Relaxed point defects in SrCu2O2 (I41/amd)

Each is one defect in a periodic cell, named by the atoms that it adds and removes. Nearby atoms may have rearranged, and its site needn't be the most stable one. Unless it was free, the lattice is the bulk crystal's, which may come from another functional.

Sr in place of one O atom (Cu20O19Sr11, charge +5, atomic moments summing to 1.1 μB), loosely relaxed in r2SCAN:
50
Lattice="0 0 9.7949 -8.1889 -2.7296 4.8974 2.7296 -8.1889 4.8974" pbc="T T T"
Sr 0.049 -1.513 1.219
Sr -2.668 -1.421 3.625
O 0.011 -1.405 3.711
Cu 0.048 -4.919 4.076
Cu -5.54 -2.685 4.988
Cu -0.003 -2.695 5.032
O 0.022 -4.317 5.948
O -5.499 -4.182 6.031
O -2.725 -1.505 6.037
Sr 0.018 -6.853 6.149
Sr -2.762 -4.167 6.099
O -2.45 -6.867 6.321
Cu -1.27 -1.406 7.143
Cu -4.053 -6.877 7.245
Cu -4.073 -1.417 7.268
Cu -1.801 -6.864 8.235
Cu 2.118 -6.441 8.255
O -5.441 -6.838 8.462
O 0.163 -6.822 8.541
Sr -5.455 -4.087 8.515
Sr -0.055 -4.084 8.499
O -0.035 -1.331 8.519
O -2.704 -9.525 8.644
O -2.72 -4.123 8.651
Cu -8.143 -2.783 9.823
Cu -2.733 -5.435 9.928
Cu -2.715 -2.8 9.936
Cu -2.814 -8.251 9.96
O 0.001 -4.094 10.934
O -2.655 -1.187 10.856
Sr 0.029 -6.846 11.003
Sr -5.464 -6.648 10.98
O -5.451 -4.079 11.007
O -2.855 -6.837 11.109
Cu -3.868 -9.567 11.862
Cu -1.423 -4.155 12.098
Cu -6.811 -4.103 12.244
Cu -4.072 -4.126 12.215
O -2.731 -9.561 13.373
O -2.698 -4.17 13.421
O -5.515 -7.048 13.462
Sr -2.751 -6.913 13.52
O 0.109 -6.853 13.497
Cu 0.153 -8.775 13.874
Cu -5.485 -5.518 14.548
Cu -5.377 -7.994 15.108
Sr -2.675 -9.601 15.907
O -5.337 -9.634 15.97
Cu -6.754 -6.844 16.98
Sr -5.391 -9.538 18.32
